Relaxed point defects in YScMg14 (F-43m)

Each is one defect in a periodic cell, named by the atoms that it adds and removes. Nearby atoms may have rearranged, and its site needn't be the most stable one. Unless it was free, the lattice is the bulk crystal's, which may come from another functional.

One interstitial H atom (HMg56Sc4Y4, net moment 0.5 μB), relaxed in r2SCAN with the lattice free:
65
Lattice="-9.1018 0 9.1018 0 -9.1018 9.1018 18.2036 18.2036 -18.2036" pbc="T T T"
Mg 14.776 14.773 -12.538
Mg 14.732 12.576 -10.269
Mg 12.579 14.729 -10.269
Sc 10.26 10.257 -7.952
Mg 14.734 10.277 -7.932
Mg 12.536 12.533 -7.945
Mg 10.28 14.731 -7.932
Mg 10.245 7.961 -5.69
Mg 7.964 10.242 -5.69
Mg 12.536 10.264 -5.676
Mg 10.267 12.533 -5.676
Mg 14.732 7.94 -5.633
Mg 7.943 14.729 -5.633
Mg 10.266 5.627 -3.48
Mg 5.659 5.656 -3.452
Mg 7.929 7.926 -3.478
Mg 12.579 7.94 -3.48
Mg 5.63 10.263 -3.48
Mg 10.28 10.277 -3.478
Mg 7.943 12.576 -3.48
Mg 5.673 3.432 -1.168
Mg 7.929 5.629 -1.181
Mg 3.435 5.669 -1.168
Mg 5.632 7.926 -1.181
Y 10.309 7.897 -1.21
Y 7.9 10.306 -1.21
Mg 10.245 3.417 -1.146
Mg 3.42 10.242 -1.146
Mg 5.687 1.14 1.135
Mg 7.964 3.417 1.135
Mg 1.143 5.684 1.135
Mg 3.42 7.961 1.135
Y 1.207 1.204 1.199
Mg 3.477 3.474 1.156
Mg 5.63 5.627 1.156
Y 7.9 7.897 1.199
Mg 5.673 -1.163 3.426
Mg 5.674 3.43 3.425
Mg -1.16 5.669 3.426
Mg 3.433 5.671 3.425
Mg 1.178 -1.176 3.466
Mg -1.173 1.175 3.466
Mg 3.477 1.161 3.469
Mg 1.164 3.474 3.469
Mg 1.165 -3.432 5.664
Mg 3.435 -1.163 5.664
Mg -1.138 -1.141 5.678
Mg 1.143 1.14 5.678
Mg -3.429 1.162 5.664
Mg -1.16 3.432 5.664
Mg 3.433 3.43 5.666
Mg 1.178 -5.63 7.921
Sc 1.158 -1.156 7.941
Mg -5.627 1.175 7.921
Sc -1.153 1.155 7.941
Mg -1.138 -3.418 7.956
Mg -3.415 -1.141 7.956
H 0.003 0 9.096
Mg -1.173 -5.63 10.272
Mg -3.429 -3.432 10.259
Mg -5.627 -1.176 10.272
Sc -1.153 -1.156 10.252
Mg -3.443 -5.656 12.542
Mg -5.653 -3.446 12.542
Mg -5.653 -5.656 14.752
